Relaxed structures: Sb(0001) on TiO2(101) (anatase structure)

The metal film is strained to fit the substrate, and the learned potential PET-MAD placed it. DFT then relaxed the substrate's upper half and the film's two nearest planes, with the rest of the film rigid.

The strained film alone (36 Sb atoms), relaxed in r2SCAN+rVV10:
36
Lattice="-6.7661 -3.5429 0 7.0059 -10.6286 0 0 0 32.2052" pbc="T T F"
Sb -4.038 -7.235 17.434
Sb -6.397 -3.685 17.433
Sb -1.84 -3.689 17.426
Sb -1.719 -10.787 17.469
Sb 2.82 -10.771 17.456
Sb 0.522 -7.246 17.459
Sb -4.098 -4.794 18.935
Sb 0.458 -4.789 18.938
Sb -1.884 -1.257 18.946
Sb 0.572 -11.89 18.976
Sb -1.754 -8.336 18.96
Sb 2.793 -8.345 18.991
Sb 0.492 -9.334 21.352
Sb 5.043 -9.334 21.352
Sb -1.843 -5.791 21.352
Sb 2.708 -5.791 21.352
Sb -4.178 -2.248 21.352
Sb 0.372 -2.248 21.352
Sb -1.763 -10.514 22.863
Sb 2.788 -10.515 22.863
Sb -4.098 -6.972 22.863
Sb 0.452 -6.972 22.863
Sb -6.434 -3.429 22.863
Sb -1.883 -3.429 22.863
Sb 0.532 -11.695 25.134
Sb -1.803 -8.153 25.134
Sb 2.748 -8.153 25.134
Sb -4.138 -4.61 25.134
Sb 0.412 -4.61 25.134
Sb -1.923 -1.067 25.134
Sb 0.492 -9.334 26.644
Sb 5.043 -9.334 26.644
Sb -1.843 -5.791 26.644
Sb 2.708 -5.791 26.644
Sb -4.178 -2.248 26.644
Sb 0.372 -2.248 26.644

The substrate's slab alone (60 O and 30 Ti atoms), relaxed in r2SCAN+rVV10:
90
Lattice="-6.7661 -3.5429 0 7.0059 -10.6286 0 0 0 32.2052" pbc="T T F"
O 0.244 -12.161 5.5
O 1.549 -8.618 5.5
O -2.607 -5.075 5.5
O 2.854 -5.075 5.5
O -1.302 -1.533 5.5
O -1.104 -9.653 6.119
O 4.357 -9.653 6.119
O 0.202 -6.11 6.119
O -3.954 -2.567 6.119
O 1.507 -2.567 6.119
Ti -1.266 -11.604 6.312
Ti 4.194 -11.604 6.312
Ti 0.039 -8.061 6.312
Ti -4.117 -4.518 6.312
Ti 1.344 -4.518 6.312
O 2.354 -10.926 6.902
O -1.802 -7.383 6.902
O 3.659 -7.383 6.902
O -5.957 -3.84 6.902
O -0.496 -3.84 6.902
Ti 1.355 -12.57 6.95
Ti -2.801 -9.027 6.95
Ti 2.66 -9.027 6.95
Ti -1.495 -5.484 6.95
Ti -0.19 -1.941 6.95
O -0.423 -11.915 7.853
O 0.882 -8.372 7.853
O -3.273 -4.829 7.853
O 2.187 -4.829 7.853
O -1.968 -1.286 7.853
O 1.685 -12.692 8.957
O -2.471 -9.149 8.957
O 2.99 -9.149 8.957
O -1.166 -5.606 8.957
O 0.139 -2.063 8.957
Ti 0 -12.071 9.723
Ti 1.305 -8.528 9.723
Ti -2.85 -4.985 9.723
Ti 2.611 -4.986 9.723
Ti -1.545 -1.443 9.723
O 0.304 -10.171 9.87
O 5.765 -10.171 9.87
O -3.851 -6.629 9.87
O 1.609 -6.629 9.87
O -2.546 -3.086 9.87
O 3.704 -11.424 10.398
O -0.451 -7.881 10.398
O 5.01 -7.881 10.398
O -4.607 -4.338 10.398
O 0.854 -4.338 10.398
Ti -1.488 -9.511 10.512
Ti 3.973 -9.511 10.512
Ti -0.183 -5.968 10.512
Ti -4.338 -2.426 10.512
Ti 1.123 -2.426 10.512
O 1.025 -12.449 11.332
O -3.13 -8.906 11.332
O 2.331 -8.906 11.332
O -1.825 -5.363 11.332
O -0.52 -1.82 11.332
O -1.024 -9.682 12.423
O 4.437 -9.682 12.423
O 0.281 -6.139 12.423
O -3.875 -2.596 12.423
O 1.586 -2.596 12.423
Ti 1.392 -12.584 13.365
O 1.688 -10.681 13.384
Ti -2.764 -9.041 13.365
Ti 2.697 -9.041 13.365
O -2.468 -7.138 13.384
O 2.993 -7.138 13.384
Ti -1.458 -5.498 13.365
O -6.623 -3.595 13.384
O -1.162 -3.595 13.384
Ti -0.153 -1.955 13.365
Ti -0.153 -10.002 13.938
Ti 5.308 -10.002 13.938
Ti -4.309 -6.46 13.938
Ti 1.152 -6.46 13.938
Ti -3.004 -2.917 13.938
O -0.324 -11.952 14.149
O 0.982 -8.409 14.149
O -3.174 -4.866 14.149
O 2.287 -4.866 14.149
O -1.869 -1.323 14.149
O -1.657 -9.449 14.79
O 3.804 -9.448 14.79
O -0.352 -5.906 14.79
O -4.508 -2.363 14.79
O 0.953 -2.363 14.79

The strained film alone (36 Sb atoms), relaxed in r2SCAN+rVV10:
36
Lattice="-6.7661 -3.5429 0 7.0059 -10.6286 0 0 0 32.2052" pbc="T T F"
Sb 0.66 -13.292 16.948
Sb -1.675 -9.749 16.948
Sb 2.875 -9.749 16.948
Sb -4.011 -6.206 16.948
Sb 0.54 -6.206 16.948
Sb -1.795 -2.663 16.948
Sb 0.615 -10.847 18.454
Sb 5.166 -10.847 18.454
Sb -1.72 -7.305 18.454
Sb 2.831 -7.305 18.454
Sb -4.055 -3.762 18.454
Sb 0.496 -3.762 18.454
Sb 2.873 -11.864 20.903
Sb 0.537 -8.322 20.903
Sb 5.088 -8.322 20.903
Sb -1.798 -4.779 20.903
Sb 2.753 -4.779 20.903
Sb 0.418 -1.236 20.903
Sb 0.617 -13.045 22.413
Sb -1.718 -9.503 22.413
Sb 2.833 -9.503 22.413
Sb -4.053 -5.96 22.413
Sb 0.498 -5.96 22.413
Sb -1.838 -2.417 22.413
Sb 0.578 -10.684 24.684
Sb 5.128 -10.684 24.684
Sb -1.758 -7.141 24.684
Sb 2.793 -7.141 24.684
Sb -4.093 -3.598 24.684
Sb 0.458 -3.598 24.684
Sb 2.873 -11.864 26.194
Sb 0.537 -8.322 26.194
Sb 5.088 -8.322 26.194
Sb -1.798 -4.779 26.194
Sb 2.753 -4.779 26.194
Sb 0.418 -1.236 26.194
